Relaxed structures: Fm-3m CoSi2(111) on I-42d AgGaS2(110)

7 cells of CoSi2(111) on 2 of AgGaS2(110), with [1-21] along [1-11]; the film is strained by +1.0% and −3.1% in the plane and +1.1% along its normal. The learned potential PET-MAD placed the film on the substrate, for up to three pairs of terminations. DFT then relaxed up to 6 Å on each side of the interface, with the rest of the substrate held and the rest of the film rigid, and the same atoms of each slab alone.

The strained slab of Fm-3m CoSi2(111) alone (28 Co and 56 Si atoms), relaxed in r2SCAN+rVV10:
84
Lattice="6.56 0 0 -3.0938 12.75 0 0 0 24" pbc="T T F"
Si 2.862 0.106 6.666
Si -0.392 1.928 6.666
Si 2.915 3.749 6.666
Si -0.338 5.571 6.666
Si 2.968 7.392 6.666
Si -0.285 9.213 6.666
Si 3.021 11.035 6.666
Co 5.019 0.114 7.359
Co 1.766 1.935 7.359
Co 5.072 3.757 7.359
Co 1.819 5.578 7.359
Co -1.435 7.4 7.359
Co 1.872 9.221 7.359
Co -1.381 11.043 7.359
Si 0.618 0.123 8.15
Si 3.924 1.944 8.15
Si 0.671 3.766 8.15
Si 3.978 5.587 8.15
Si 0.724 7.409 8.15
Si 4.031 9.23 8.15
Si 0.778 11.051 8.15
Si 5.024 0.118 9.648
Si 1.771 1.94 9.648
Si 5.077 3.761 9.648
Si 1.824 5.583 9.648
Si -1.43 7.404 9.648
Si 1.877 9.225 9.648
Si -1.376 11.047 9.648
Co 0.617 0.127 10.455
Co 3.924 1.949 10.455
Co 0.67 3.77 10.455
Co 3.977 5.591 10.455
Co 0.723 7.413 10.455
Co 4.03 9.234 10.455
Co 0.776 11.056 10.455
Si 2.767 0.137 11.235
Si 6.074 1.958 11.235
Si 2.821 3.78 11.235
Si -0.433 5.601 11.235
Si 2.874 7.422 11.235
Si -0.38 9.244 11.235
Si 2.927 11.065 11.235
Si 0.6 0.144 12.747
Si 3.907 1.965 12.747
Si 0.653 3.787 12.747
Si 3.96 5.608 12.747
Si 0.706 7.429 12.747
Si 4.013 9.251 12.747
Si 0.76 11.072 12.747
Co 2.749 0.154 13.544
Co 6.055 1.975 13.544
Co 2.802 3.797 13.544
Co -0.451 5.618 13.544
Co 2.855 7.44 13.544
Co -0.398 9.261 13.544
Co 2.909 11.082 13.544
Si 4.907 0.163 14.343
Si 1.653 1.985 14.343
Si 4.96 3.806 14.343
Si 1.706 5.628 14.343
Si -1.547 7.449 14.343
Si 1.76 9.271 14.343
Si -1.494 11.092 14.343
Si 2.754 0.155 15.84
Si 6.061 1.977 15.84
Si 2.808 3.798 15.84
Si -0.446 5.62 15.84
Si 2.861 7.441 15.84
Si -0.393 9.263 15.84
Si 2.914 11.084 15.84
Co 4.917 0.163 16.648
Co 1.663 1.984 16.648
Co 4.97 3.806 16.648
Co 1.717 5.627 16.648
Co -1.537 7.449 16.648
Co 1.77 9.27 16.648
Co -1.484 11.091 16.648
Si 0.516 0.174 17.287
Si 3.822 1.995 17.287
Si 0.569 3.816 17.287
Si 3.876 5.638 17.287
Si 0.622 7.459 17.287
Si 3.929 9.281 17.287
Si 0.675 11.102 17.287
